Relaxed structures from a DFT study of W at the Σ5 (210)[001] symmetric tilt grain boundary in bcc Mo

They can include metastable forms and reference structures, such as a clean host or a free molecule. Learned potentials proposed many of the starting structures, and made any amorphous part.

A periodic cell (Mo145W), relaxed in r2SCAN with the first 21 atoms held:
146
Lattice="12.6031 0 0 0 7.0453 0 0 0 26.1918" pbc="T T T"
Mo 9.452 1.679 0
Mo 4.401 1.765 0.131
Mo 6.965 1.769 0.29
Mo 2.405 4.184 1.033
Mo 5.536 4.225 1.046
Mo 8.645 4.182 1.039
Mo 11.814 4.15 1.012
Mo 0.781 6.439 1.406
Mo 10.29 6.401 1.434
Mo 7.126 6.347 1.508
Mo 3.927 6.376 1.476
Mo 11.779 6.347 24.684
Mo 2.375 6.376 24.716
Mo 5.52 6.439 24.786
Mo 8.614 6.401 24.758
Mo 0.765 4.225 25.146
Mo 3.897 4.184 25.158
Mo 7.091 4.15 25.18
Mo 10.26 4.182 25.152
Mo 11.94 1.769 25.902
Mo 1.901 1.765 26.061
Mo 11.82 1.421 2.276
Mo 2.432 1.41 2.369
Mo 5.534 1.389 2.484
Mo 8.664 1.395 2.453
Mo 0.816 3.528 3.027
Mo 10.244 3.528 3.042
Mo 3.979 3.537 3.07
Mo 7.098 3.531 3.09
Mo 2.383 5.666 3.698
Mo 5.534 5.659 3.744
Mo 8.686 5.657 3.725
Mo 11.839 5.669 3.662
Mo 0.805 0.697 4.401
Mo 3.953 0.7 4.448
Mo 10.268 0.693 4.423
Mo 7.109 0.699 4.468
Mo 2.382 2.836 5.137
Mo 11.834 2.835 5.11
Mo 5.532 2.841 5.198
Mo 8.683 2.836 5.173
Mo 0.809 4.94 5.81
Mo 3.96 4.946 5.847
Mo 10.26 4.938 5.823
Mo 7.109 4.947 5.863
Mo 2.385 0.006 6.532
Mo 11.834 0.006 6.505
Mo 5.533 0.006 6.588
Mo 8.684 0.004 6.562
Mo 0.806 2.11 7.231
Mo 10.258 2.109 7.249
Mo 3.956 2.115 7.27
Mo 7.106 2.116 7.285
Mo 2.385 4.218 7.922
Mo 11.836 4.217 7.9
Mo 5.535 4.221 7.988
Mo 8.685 4.219 7.957
Mo 0.809 6.358 8.622
Mo 10.252 6.357 8.641
Mo 3.967 6.36 8.673
Mo 7.107 6.358 8.693
Mo 2.384 1.396 9.371
Mo 5.534 1.386 9.433
Mo 8.68 1.39 9.398
Mo 11.832 1.396 9.351
Mo 0.792 3.525 10.004
Mo 10.275 3.518 10.026
Mo 3.938 3.524 10.054
Mo 7.113 3.527 10.07
Mo 2.359 5.657 10.644
W 11.835 5.671 10.618
Mo 8.739 5.645 10.728
Mo 5.519 5.632 10.819
Mo 0.816 0.703 11.583
Mo 10.229 0.677 11.616
Mo 7.082 0.613 11.693
Mo 3.989 0.652 11.663
Mo 11.837 2.837 12.051
Mo 2.343 2.871 12.059
Mo 5.509 2.9 12.084
Mo 8.704 2.874 12.067
Mo 0.673 5.285 12.815
Mo 10.712 5.293 12.976
Mo 3.165 5.375 13.092
Mo 8.213 5.295 13.229
Mo 5.65 5.281 13.381
Mo 7.069 2.827 14.142
Mo 0.789 2.9 14.109
Mo 3.959 2.87 14.134
Mo 10.198 2.866 14.132
Mo 2.311 0.647 14.529
Mo 11.822 0.613 14.507
Mo 5.476 0.702 14.599
Mo 8.677 0.673 14.57
Mo 0.781 5.63 15.379
Mo 10.172 5.64 15.473
Mo 3.941 5.655 15.548
Mo 7.07 5.662 15.581
Mo 2.359 3.523 16.14
Mo 11.787 3.523 16.126
Mo 5.506 3.52 16.186
Mo 8.624 3.513 16.168
Mo 0.764 1.383 16.76
Mo 3.917 1.394 16.82
Mo 7.069 1.392 16.84
Mo 10.22 1.385 16.797
Mo 2.335 6.359 17.52
Mo 8.65 6.352 17.546
Mo 11.798 6.356 17.501
Mo 5.494 6.353 17.564
Mo 0.769 4.218 18.208
Mo 10.221 4.216 18.236
Mo 3.921 4.217 18.268
Mo 7.071 4.211 18.295
Mo 2.344 2.115 18.921
Mo 8.643 2.106 18.945
Mo 11.794 2.113 18.909
Mo 5.494 2.106 18.959
Mo 0.769 0.003 19.605
Mo 10.219 0.001 19.631
Mo 3.918 0.004 19.659
Mo 7.069 0.001 19.684
Mo 2.344 4.945 20.346
Mo 11.797 4.944 20.329
Mo 5.496 4.937 20.382
Mo 8.647 4.937 20.367
Mo 0.767 2.837 20.995
Mo 10.219 2.834 21.021
Mo 3.916 2.834 21.054
Mo 7.067 2.831 21.084
Mo 2.349 0.698 21.744
Mo 11.796 0.697 21.725
Mo 5.496 0.695 21.789
Mo 8.636 0.693 21.769
Mo 0.77 5.657 22.448
Mo 3.92 5.664 22.494
Mo 7.068 5.668 22.53
Mo 10.22 5.658 22.469
Mo 2.326 3.536 23.122
Mo 8.663 3.529 23.149
Mo 11.811 3.529 23.102
Mo 5.489 3.526 23.165
Mo 0.766 1.386 23.71
Mo 10.24 1.396 23.74
Mo 3.869 1.408 23.821
Mo 7.08 1.422 23.917

A periodic cell (Mo145W), relaxed in r2SCAN with the first 21 atoms held:
146
Lattice="12.6031 0 0 0 7.0453 0 0 0 26.1918" pbc="T T T"
Mo 9.452 1.679 0
Mo 4.401 1.765 0.131
Mo 6.965 1.769 0.29
Mo 2.405 4.184 1.033
Mo 5.536 4.225 1.046
Mo 8.645 4.182 1.039
Mo 11.814 4.15 1.012
Mo 0.781 6.439 1.406
Mo 10.29 6.401 1.434
Mo 7.126 6.347 1.508
Mo 3.927 6.376 1.476
Mo 11.779 6.347 24.684
Mo 2.375 6.376 24.716
Mo 5.52 6.439 24.786
Mo 8.614 6.401 24.758
Mo 0.765 4.225 25.146
Mo 3.897 4.184 25.158
Mo 7.091 4.15 25.18
Mo 10.26 4.182 25.152
Mo 11.94 1.769 25.902
Mo 1.901 1.765 26.061
Mo 11.821 1.42 2.276
Mo 2.431 1.409 2.369
Mo 5.534 1.387 2.484
Mo 8.664 1.394 2.453
Mo 0.816 3.527 3.028
Mo 10.244 3.526 3.042
Mo 3.979 3.536 3.071
Mo 7.097 3.529 3.091
Mo 2.383 5.665 3.699
Mo 5.534 5.657 3.745
Mo 8.686 5.655 3.724
Mo 11.839 5.667 3.663
Mo 0.805 0.695 4.403
Mo 3.952 0.698 4.45
Mo 10.268 0.691 4.424
Mo 7.108 0.697 4.468
Mo 2.381 2.833 5.138
Mo 11.834 2.831 5.11
Mo 5.531 2.838 5.199
Mo 8.682 2.833 5.172
Mo 0.809 4.937 5.812
Mo 3.958 4.944 5.849
Mo 10.259 4.935 5.824
Mo 7.108 4.944 5.864
Mo 2.383 0.003 6.536
Mo 11.835 0.001 6.509
Mo 5.531 0.003 6.588
Mo 8.685 0.001 6.562
Mo 0.806 2.106 7.234
Mo 10.258 2.105 7.249
Mo 3.955 2.112 7.272
Mo 7.106 2.113 7.284
Mo 2.383 4.215 7.927
Mo 11.836 4.212 7.899
Mo 5.534 4.217 7.988
Mo 8.686 4.215 7.955
Mo 0.806 6.353 8.631
Mo 10.254 6.352 8.647
Mo 3.965 6.356 8.675
Mo 7.105 6.358 8.694
Mo 2.381 1.391 9.376
Mo 5.533 1.379 9.435
Mo 8.68 1.386 9.398
Mo 11.832 1.393 9.353
Mo 0.788 3.52 10.008
Mo 10.276 3.514 10.025
Mo 3.938 3.52 10.053
Mo 7.114 3.52 10.067
Mo 2.358 5.651 10.65
Mo 11.833 5.663 10.613
Mo 8.726 5.643 10.713
Mo 5.527 5.623 10.823
Mo 0.826 0.7 11.595
Mo 10.218 0.677 11.629
Mo 3.996 0.642 11.674
W 7.08 0.62 11.694
Mo 11.835 2.823 12.052
Mo 2.34 2.872 12.057
Mo 5.512 2.899 12.086
Mo 8.709 2.871 12.066
Mo 0.629 5.284 12.818
Mo 10.659 5.282 12.946
Mo 3.116 5.369 13.108
Mo 8.164 5.323 13.208
Mo 5.609 5.293 13.389
Mo 7.068 2.839 14.137
Mo 0.796 2.902 14.11
Mo 3.958 2.869 14.135
Mo 10.203 2.873 14.131
Mo 11.818 0.608 14.501
Mo 2.314 0.655 14.532
Mo 5.488 0.708 14.593
Mo 8.68 0.677 14.553
Mo 0.791 5.633 15.381
Mo 10.174 5.641 15.457
Mo 3.94 5.659 15.552
Mo 7.07 5.659 15.579
Mo 2.363 3.524 16.141
Mo 11.792 3.525 16.125
Mo 5.505 3.521 16.186
Mo 8.626 3.514 16.164
Mo 0.766 1.385 16.76
Mo 3.92 1.395 16.82
Mo 7.072 1.393 16.835
Mo 10.223 1.385 16.793
Mo 2.336 6.36 17.52
Mo 8.653 6.354 17.541
Mo 11.799 6.356 17.497
Mo 5.497 6.354 17.562
Mo 0.771 4.219 18.208
Mo 10.223 4.217 18.231
Mo 3.923 4.218 18.27
Mo 7.073 4.212 18.292
Mo 2.345 2.114 18.921
Mo 8.645 2.106 18.941
Mo 11.795 2.114 18.907
Mo 5.496 2.106 18.959
Mo 0.769 0.004 19.605
Mo 10.22 0.002 19.628
Mo 3.919 0.004 19.659
Mo 7.072 0.002 19.681
Mo 2.345 4.945 20.346
Mo 11.797 4.944 20.327
Mo 5.498 4.937 20.38
Mo 8.648 4.938 20.365
Mo 0.767 2.837 20.995
Mo 10.22 2.835 21.018
Mo 3.918 2.834 21.054
Mo 7.069 2.832 21.082
Mo 2.35 0.698 21.744
Mo 11.796 0.697 21.723
Mo 5.497 0.695 21.788
Mo 8.637 0.693 21.767
Mo 0.771 5.657 22.447
Mo 3.921 5.664 22.494
Mo 7.069 5.669 22.529
Mo 10.221 5.658 22.467
Mo 2.326 3.536 23.122
Mo 8.663 3.529 23.147
Mo 11.812 3.53 23.1
Mo 5.489 3.526 23.164
Mo 0.766 1.387 23.71
Mo 10.24 1.397 23.739
Mo 3.869 1.408 23.821
Mo 7.081 1.422 23.917

A periodic cell (Mo145W), relaxed in r2SCAN with the first 21 atoms held:
146
Lattice="12.6031 0 0 0 7.0453 0 0 0 26.1918" pbc="T T T"
Mo 9.452 1.679 0
Mo 4.401 1.765 0.131
Mo 6.965 1.769 0.29
Mo 2.405 4.184 1.033
Mo 5.536 4.225 1.046
Mo 8.645 4.182 1.039
Mo 11.814 4.15 1.012
Mo 0.781 6.439 1.406
Mo 10.29 6.401 1.434
Mo 7.126 6.347 1.508
Mo 3.927 6.376 1.476
Mo 11.779 6.347 24.684
Mo 2.375 6.376 24.716
Mo 5.52 6.439 24.786
Mo 8.614 6.401 24.758
Mo 0.765 4.225 25.146
Mo 3.897 4.184 25.158
Mo 7.091 4.15 25.18
Mo 10.26 4.182 25.152
Mo 11.94 1.769 25.902
Mo 1.901 1.765 26.061
Mo 11.821 1.42 2.276
Mo 2.431 1.409 2.369
Mo 5.534 1.388 2.483
Mo 8.664 1.394 2.452
Mo 0.816 3.527 3.028
Mo 10.244 3.527 3.042
Mo 3.979 3.536 3.07
Mo 7.098 3.529 3.09
Mo 2.384 5.665 3.699
Mo 5.534 5.657 3.744
Mo 8.686 5.656 3.723
Mo 11.839 5.667 3.662
Mo 0.805 0.695 4.402
Mo 3.953 0.699 4.449
Mo 10.269 0.691 4.423
Mo 7.109 0.697 4.467
Mo 2.382 2.834 5.138
Mo 11.835 2.832 5.109
Mo 5.532 2.839 5.197
Mo 8.683 2.833 5.17
Mo 0.809 4.937 5.813
Mo 3.958 4.945 5.846
Mo 10.261 4.936 5.822
Mo 7.109 4.945 5.86
Mo 2.384 0.003 6.535
Mo 11.836 0.001 6.508
Mo 5.532 0.004 6.587
Mo 8.686 0.001 6.56
Mo 0.806 2.106 7.234
Mo 10.26 2.105 7.247
Mo 3.954 2.113 7.271
Mo 7.107 2.112 7.283
Mo 2.383 4.216 7.926
Mo 11.837 4.213 7.898
Mo 5.533 4.22 7.984
Mo 8.688 4.217 7.95
Mo 0.807 6.355 8.631
Mo 10.256 6.352 8.646
Mo 3.964 6.357 8.674
Mo 7.105 6.354 8.69
Mo 2.382 1.393 9.375
Mo 5.533 1.381 9.434
Mo 8.683 1.387 9.394
Mo 11.833 1.394 9.352
Mo 0.789 3.521 10.007
Mo 10.274 3.515 10.025
Mo 3.943 3.522 10.054
W 7.115 3.524 10.058
Mo 11.834 5.664 10.611
Mo 8.728 5.644 10.713
Mo 2.36 5.653 10.65
Mo 5.532 5.626 10.828
Mo 0.826 0.702 11.596
Mo 10.227 0.68 11.622
Mo 3.988 0.646 11.67
Mo 7.077 0.623 11.689
Mo 11.834 2.826 12.051
Mo 2.341 2.874 12.057
Mo 5.516 2.907 12.088
Mo 8.707 2.874 12.069
Mo 0.625 5.287 12.819
Mo 10.653 5.283 12.945
Mo 3.11 5.371 13.111
Mo 8.159 5.308 13.209
Mo 5.601 5.286 13.397
Mo 7.066 2.835 14.145
Mo 0.795 2.903 14.11
Mo 3.956 2.867 14.139
Mo 10.204 2.87 14.134
Mo 11.818 0.609 14.501
Mo 2.311 0.656 14.532
Mo 5.483 0.707 14.606
Mo 8.681 0.673 14.566
Mo 0.789 5.632 15.382
Mo 10.172 5.64 15.456
Mo 3.937 5.659 15.555
Mo 7.068 5.663 15.579
Mo 2.361 3.524 16.142
Mo 11.791 3.525 16.125
Mo 5.504 3.522 16.189
Mo 8.625 3.515 16.166
Mo 0.764 1.385 16.762
Mo 3.918 1.396 16.824
Mo 7.07 1.394 16.84
Mo 10.22 1.385 16.794
Mo 2.334 6.36 17.522
Mo 8.652 6.354 17.544
Mo 11.797 6.356 17.498
Mo 5.495 6.355 17.566
Mo 0.769 4.219 18.209
Mo 10.222 4.218 18.232
Mo 3.921 4.218 18.272
Mo 7.072 4.213 18.294
Mo 2.343 2.115 18.922
Mo 8.644 2.107 18.943
Mo 11.794 2.114 18.908
Mo 5.495 2.107 18.961
Mo 0.768 0.004 19.606
Mo 10.219 0.002 19.629
Mo 3.918 0.005 19.661
Mo 7.071 0.002 19.684
Mo 2.344 4.946 20.347
Mo 11.797 4.945 20.328
Mo 5.497 4.938 20.382
Mo 8.648 4.938 20.366
Mo 0.766 2.838 20.996
Mo 10.219 2.835 21.019
Mo 3.917 2.835 21.055
Mo 7.068 2.832 21.084
Mo 2.349 0.699 21.744
Mo 11.796 0.697 21.724
Mo 5.496 0.695 21.79
Mo 8.636 0.694 21.768
Mo 0.77 5.657 22.448
Mo 3.921 5.664 22.495
Mo 7.069 5.669 22.53
Mo 10.22 5.658 22.468
Mo 2.326 3.536 23.123
Mo 8.663 3.529 23.148
Mo 11.811 3.53 23.101
Mo 5.489 3.526 23.165
Mo 0.766 1.387 23.71
Mo 10.24 1.397 23.739
Mo 3.869 1.408 23.822
Mo 7.081 1.422 23.917

A periodic cell (Mo145W), relaxed in r2SCAN with the first 21 atoms held:
146
Lattice="12.6031 0 0 0 7.0453 0 0 0 26.1918" pbc="T T T"
Mo 9.452 1.679 0
Mo 4.401 1.765 0.131
Mo 6.965 1.769 0.29
Mo 2.405 4.184 1.033
Mo 5.536 4.225 1.046
Mo 8.645 4.182 1.039
Mo 11.814 4.15 1.012
Mo 0.781 6.439 1.406
Mo 10.29 6.401 1.434
Mo 7.126 6.347 1.508
Mo 3.927 6.376 1.476
Mo 11.779 6.347 24.684
Mo 2.375 6.376 24.716
Mo 5.52 6.439 24.786
Mo 8.614 6.401 24.758
Mo 0.765 4.225 25.146
Mo 3.897 4.184 25.158
Mo 7.091 4.15 25.18
Mo 10.26 4.182 25.152
Mo 11.94 1.769 25.902
Mo 1.901 1.765 26.061
Mo 11.819 1.42 2.276
Mo 2.43 1.409 2.368
Mo 5.534 1.387 2.483
Mo 8.664 1.393 2.453
Mo 0.815 3.526 3.027
Mo 10.243 3.527 3.043
Mo 3.978 3.535 3.069
Mo 7.097 3.529 3.09
Mo 2.382 5.664 3.697
Mo 5.533 5.657 3.743
Mo 8.685 5.655 3.725
Mo 11.838 5.667 3.662
Mo 0.804 0.694 4.402
Mo 3.951 0.697 4.448
Mo 10.267 0.691 4.424
Mo 7.108 0.697 4.468
Mo 2.38 2.833 5.135
Mo 11.832 2.831 5.11
Mo 5.531 2.838 5.197
Mo 8.681 2.832 5.173
Mo 0.805 4.936 5.81
Mo 3.957 4.944 5.844
Mo 10.258 4.935 5.826
Mo 7.109 4.943 5.862
Mo 2.381 0.002 6.532
Mo 11.832 0 6.508
Mo 5.531 0.003 6.585
Mo 8.684 -0.001 6.565
Mo 0.802 2.105 7.231
Mo 3.953 2.111 7.269
Mo 7.106 2.112 7.285
Mo 10.256 2.104 7.252
Mo 2.379 4.215 7.918
Mo 11.833 4.212 7.9
Mo 5.535 4.218 7.981
Mo 8.684 4.215 7.959
Mo 0.802 6.352 8.628
Mo 3.965 6.354 8.671
Mo 7.106 6.354 8.693
Mo 10.251 6.351 8.65
Mo 2.377 1.391 9.37
Mo 5.532 1.381 9.43
Mo 8.679 1.385 9.401
Mo 11.828 1.392 9.353
Mo 0.791 3.519 10.006
W 3.935 3.519 10.043
Mo 10.274 3.513 10.028
Mo 7.106 3.522 10.07
Mo 2.362 5.654 10.64
Mo 11.835 5.662 10.617
Mo 8.73 5.641 10.73
Mo 5.512 5.626 10.816
Mo 0.818 0.701 11.591
Mo 10.221 0.672 11.627
Mo 7.08 0.61 11.694
Mo 3.987 0.656 11.662
Mo 11.835 2.826 12.051
Mo 2.34 2.87 12.062
Mo 5.503 2.9 12.086
Mo 8.701 2.87 12.065
Mo 0.681 5.278 12.806
Mo 10.722 5.287 12.976
Mo 3.175 5.382 13.088
Mo 8.226 5.289 13.236
Mo 5.659 5.283 13.382
Mo 7.068 2.826 14.146
Mo 0.78 2.9 14.111
Mo 3.954 2.874 14.136
Mo 10.193 2.864 14.133
Mo 2.305 0.645 14.529
Mo 11.819 0.61 14.503
Mo 5.47 0.701 14.6
Mo 8.672 0.673 14.57
Mo 0.774 5.627 15.371
Mo 10.17 5.639 15.473
Mo 3.937 5.653 15.546
Mo 7.067 5.661 15.582
Mo 2.354 3.521 16.139
Mo 11.782 3.521 16.127
Mo 5.503 3.519 16.186
Mo 8.621 3.512 16.169
Mo 0.761 1.38 16.759
Mo 3.913 1.392 16.819
Mo 7.065 1.391 16.841
Mo 10.216 1.383 16.798
Mo 2.331 6.357 17.52
Mo 8.646 6.351 17.546
Mo 11.795 6.354 17.5
Mo 5.49 6.352 17.564
Mo 0.766 4.216 18.206
Mo 10.218 4.215 18.236
Mo 3.917 4.215 18.268
Mo 7.067 4.209 18.295
Mo 2.34 2.113 18.921
Mo 8.64 2.104 18.945
Mo 11.791 2.111 18.909
Mo 5.49 2.104 18.959
Mo 0.766 0.002 19.605
Mo 10.216 0 19.632
Mo 3.915 0.003 19.659
Mo 7.066 -0.001 19.684
Mo 2.342 4.944 20.346
Mo 11.794 4.942 20.329
Mo 5.493 4.935 20.382
Mo 8.644 4.936 20.367
Mo 0.765 2.836 20.995
Mo 10.216 2.833 21.021
Mo 3.914 2.833 21.053
Mo 7.065 2.83 21.084
Mo 2.347 0.697 21.744
Mo 11.794 0.695 21.725
Mo 5.494 0.694 21.789
Mo 8.634 0.692 21.77
Mo 0.769 5.656 22.448
Mo 3.918 5.663 22.494
Mo 7.066 5.667 22.53
Mo 10.219 5.657 22.469
Mo 2.325 3.535 23.122
Mo 8.662 3.528 23.149
Mo 11.81 3.529 23.101
Mo 5.487 3.525 23.165
Mo 0.765 1.386 23.71
Mo 10.239 1.396 23.739
Mo 3.867 1.407 23.821
Mo 7.079 1.421 23.918

A periodic cell (Mo145W), relaxed in r2SCAN with the first 21 atoms held:
146
Lattice="12.6031 0 0 0 7.0453 0 0 0 26.1918" pbc="T T T"
Mo 9.452 1.679 0
Mo 4.401 1.765 0.131
Mo 6.965 1.769 0.29
Mo 2.405 4.184 1.033
Mo 5.536 4.225 1.046
Mo 8.645 4.182 1.039
Mo 11.814 4.15 1.012
Mo 0.781 6.439 1.406
Mo 10.29 6.401 1.434
Mo 7.126 6.347 1.508
Mo 3.927 6.376 1.476
Mo 11.779 6.347 24.684
Mo 2.375 6.376 24.716
Mo 5.52 6.439 24.786
Mo 8.614 6.401 24.758
Mo 0.765 4.225 25.146
Mo 3.897 4.184 25.158
Mo 7.091 4.15 25.18
Mo 10.26 4.182 25.152
Mo 11.94 1.769 25.902
Mo 1.901 1.765 26.061
Mo 11.82 1.421 2.276
Mo 2.431 1.409 2.369
Mo 5.534 1.387 2.483
Mo 8.664 1.394 2.453
Mo 0.815 3.527 3.027
Mo 10.244 3.527 3.042
Mo 3.979 3.536 3.07
Mo 7.097 3.529 3.09
Mo 2.384 5.665 3.699
Mo 5.534 5.657 3.744
Mo 8.685 5.655 3.725
Mo 11.839 5.667 3.663
Mo 0.805 0.695 4.402
Mo 3.952 0.698 4.448
Mo 10.268 0.691 4.423
Mo 7.109 0.697 4.468
Mo 2.382 2.834 5.138
Mo 11.834 2.832 5.11
Mo 5.532 2.839 5.199
Mo 8.682 2.833 5.173
Mo 0.808 4.937 5.811
Mo 3.958 4.944 5.846
Mo 10.259 4.936 5.824
Mo 7.109 4.944 5.862
Mo 2.383 0.004 6.533
Mo 11.834 0.001 6.509
Mo 5.532 0.005 6.587
Mo 8.685 0.001 6.562
Mo 0.805 2.106 7.232
Mo 10.258 2.105 7.249
Mo 3.954 2.113 7.27
Mo 7.107 2.114 7.285
Mo 2.382 4.216 7.923
Mo 11.835 4.212 7.898
Mo 5.535 4.219 7.989
Mo 8.687 4.216 7.955
Mo 0.805 6.353 8.629
Mo 10.254 6.352 8.648
Mo 3.965 6.358 8.672
Mo 7.106 6.356 8.691
Mo 2.379 1.392 9.372
Mo 5.533 1.38 9.437
Mo 8.684 1.386 9.397
Mo 11.832 1.394 9.353
Mo 0.789 3.519 10.006
Mo 10.276 3.514 10.026
Mo 3.937 3.52 10.05
Mo 7.114 3.522 10.067
Mo 2.364 5.654 10.645
Mo 11.835 5.663 10.614
Mo 8.727 5.643 10.72
W 5.52 5.631 10.819
Mo 0.823 0.7 11.593
Mo 10.226 0.674 11.624
Mo 3.986 0.647 11.665
Mo 7.08 0.612 11.69
Mo 11.836 2.824 12.052
Mo 2.338 2.87 12.057
Mo 5.511 2.92 12.084
Mo 8.71 2.869 12.066
Mo 0.652 5.283 12.811
Mo 10.684 5.283 12.958
Mo 3.14 5.366 13.097
Mo 8.189 5.296 13.215
Mo 5.629 5.29 13.402
Mo 7.068 2.83 14.141
Mo 0.792 2.901 14.109
Mo 3.959 2.867 14.135
Mo 10.201 2.866 14.131
Mo 2.312 0.649 14.528
Mo 11.821 0.607 14.501
Mo 5.481 0.707 14.604
Mo 8.68 0.671 14.566
Mo 0.786 5.63 15.376
Mo 10.173 5.639 15.462
Mo 3.938 5.658 15.552
Mo 7.073 5.662 15.583
Mo 2.361 3.523 16.139
Mo 11.79 3.523 16.125
Mo 5.506 3.522 16.188
Mo 8.625 3.513 16.166
Mo 0.765 1.383 16.759
Mo 3.918 1.396 16.822
Mo 7.07 1.394 16.84
Mo 10.221 1.384 16.795
Mo 2.335 6.359 17.52
Mo 8.652 6.352 17.545
Mo 11.799 6.355 17.498
Mo 5.495 6.354 17.565
Mo 0.77 4.218 18.207
Mo 10.222 4.216 18.233
Mo 3.921 4.218 18.27
Mo 7.072 4.211 18.295
Mo 2.344 2.114 18.921
Mo 8.644 2.106 18.943
Mo 11.795 2.113 18.908
Mo 5.494 2.107 18.961
Mo 0.769 0.003 19.605
Mo 10.219 0.001 19.63
Mo 3.918 0.004 19.66
Mo 7.071 0.001 19.684
Mo 2.344 4.945 20.346
Mo 11.797 4.944 20.328
Mo 5.496 4.937 20.382
Mo 8.648 4.937 20.367
Mo 0.767 2.837 20.995
Mo 10.219 2.834 21.02
Mo 3.917 2.834 21.054
Mo 7.068 2.832 21.084
Mo 2.349 0.698 21.744
Mo 11.796 0.697 21.724
Mo 5.496 0.695 21.789
Mo 8.636 0.693 21.769
Mo 0.77 5.657 22.447
Mo 3.921 5.664 22.494
Mo 7.069 5.669 22.53
Mo 10.22 5.658 22.468
Mo 2.326 3.536 23.122
Mo 8.663 3.529 23.148
Mo 11.811 3.53 23.101
Mo 5.489 3.526 23.165
Mo 0.766 1.387 23.71
Mo 10.24 1.396 23.739
Mo 3.869 1.408 23.822
Mo 7.08 1.422 23.918

A periodic cell (Mo145W), relaxed in r2SCAN with the first 21 atoms held:
146
Lattice="12.6031 0 0 0 7.0453 0 0 0 26.1918" pbc="T T T"
Mo 9.452 1.679 0
Mo 4.401 1.765 0.131
Mo 6.965 1.769 0.29
Mo 2.405 4.184 1.033
Mo 5.536 4.225 1.046
Mo 8.645 4.182 1.039
Mo 11.814 4.15 1.012
Mo 0.781 6.439 1.406
Mo 10.29 6.401 1.434
Mo 7.126 6.347 1.508
Mo 3.927 6.376 1.476
Mo 11.779 6.347 24.684
Mo 2.375 6.376 24.716
Mo 5.52 6.439 24.786
Mo 8.614 6.401 24.758
Mo 0.765 4.225 25.146
Mo 3.897 4.184 25.158
Mo 7.091 4.15 25.18
Mo 10.26 4.182 25.152
Mo 11.94 1.769 25.902
Mo 1.901 1.765 26.061
Mo 11.82 1.421 2.276
Mo 2.432 1.41 2.369
Mo 5.534 1.389 2.483
Mo 8.664 1.395 2.452
Mo 0.815 3.528 3.027
Mo 10.244 3.528 3.043
Mo 3.979 3.537 3.07
Mo 7.098 3.531 3.09
Mo 2.384 5.667 3.697
Mo 5.534 5.659 3.743
Mo 8.686 5.657 3.724
Mo 11.839 5.669 3.661
Mo 0.805 0.697 4.401
Mo 3.953 0.7 4.448
Mo 10.268 0.693 4.423
Mo 7.109 0.699 4.468
Mo 2.381 2.836 5.135
Mo 11.834 2.834 5.109
Mo 5.532 2.841 5.197
Mo 8.683 2.835 5.172
Mo 0.808 4.94 5.81
Mo 3.959 4.947 5.846
Mo 10.26 4.938 5.823
Mo 7.109 4.946 5.863
Mo 2.384 0.006 6.531
Mo 11.834 0.005 6.506
Mo 5.534 0.006 6.585
Mo 8.686 0.003 6.563
Mo 0.806 2.11 7.232
Mo 10.259 2.108 7.25
Mo 3.955 2.116 7.269
Mo 7.107 2.116 7.285
Mo 2.384 4.219 7.92
Mo 11.835 4.217 7.896
Mo 5.536 4.221 7.985
Mo 8.686 4.218 7.957
Mo 0.807 6.358 8.624
Mo 10.252 6.356 8.646
Mo 3.967 6.361 8.671
Mo 7.107 6.358 8.693
Mo 2.383 1.397 9.37
Mo 5.535 1.385 9.43
Mo 8.682 1.39 9.399
Mo 11.832 1.399 9.35
Mo 0.792 3.528 10.006
Mo 3.939 3.525 10.05
Mo 10.275 3.518 10.026
Mo 7.113 3.526 10.069
Mo 2.364 5.658 10.635
Mo 11.833 5.668 10.607
Mo 8.732 5.645 10.727
Mo 5.522 5.632 10.815
Mo 0.822 0.709 11.592
Mo 10.225 0.678 11.621
Mo 7.084 0.61 11.692
Mo 3.992 0.659 11.657
Mo 11.838 2.837 12.05
Mo 2.343 2.879 12.056
Mo 5.507 2.9 12.082
Mo 8.707 2.871 12.065
W 0.683 5.288 12.795
Mo 10.712 5.298 12.975
Mo 3.191 5.387 13.083
Mo 8.222 5.285 13.236
Mo 5.665 5.277 13.383
Mo 7.07 2.821 14.142
Mo 0.788 2.915 14.105
Mo 3.956 2.872 14.133
Mo 10.201 2.864 14.132
Mo 2.308 0.641 14.524
Mo 11.826 0.603 14.5
Mo 5.471 0.699 14.598
Mo 8.68 0.671 14.569
Mo 0.779 5.624 15.371
Mo 10.174 5.637 15.477
Mo 3.939 5.652 15.549
Mo 7.07 5.658 15.584
Mo 2.359 3.518 16.141
Mo 11.786 3.517 16.129
Mo 5.506 3.516 16.185
Mo 8.624 3.509 16.168
Mo 0.764 1.378 16.756
Mo 3.917 1.391 16.819
Mo 7.068 1.389 16.84
Mo 10.219 1.38 16.797
Mo 8.649 6.349 17.547
Mo 2.336 6.356 17.523
Mo 11.796 6.352 17.504
Mo 5.494 6.35 17.564
Mo 0.769 4.215 18.207
Mo 10.22 4.212 18.237
Mo 3.921 4.214 18.269
Mo 7.07 4.207 18.295
Mo 2.343 2.112 18.921
Mo 8.643 2.102 18.944
Mo 11.794 2.109 18.909
Mo 5.493 2.103 18.959
Mo 0.769 0.001 19.604
Mo 10.219 7.044 19.632
Mo 3.917 0.001 19.659
Mo 7.069 7.043 19.684
Mo 2.344 4.942 20.347
Mo 11.797 4.941 20.33
Mo 5.495 4.934 20.381
Mo 8.647 4.934 20.368
Mo 0.767 2.835 20.995
Mo 10.218 2.832 21.021
Mo 3.916 2.832 21.054
Mo 7.067 2.829 21.084
Mo 2.348 0.696 21.744
Mo 11.796 0.694 21.725
Mo 5.495 0.693 21.789
Mo 8.635 0.691 21.77
Mo 0.77 5.655 22.447
Mo 3.92 5.662 22.493
Mo 7.068 5.667 22.53
Mo 10.22 5.656 22.469
Mo 2.326 3.534 23.123
Mo 8.662 3.527 23.149
Mo 11.811 3.528 23.102
Mo 5.489 3.525 23.165
Mo 0.766 1.385 23.71
Mo 10.239 1.395 23.74
Mo 3.869 1.406 23.821
Mo 7.08 1.42 23.918
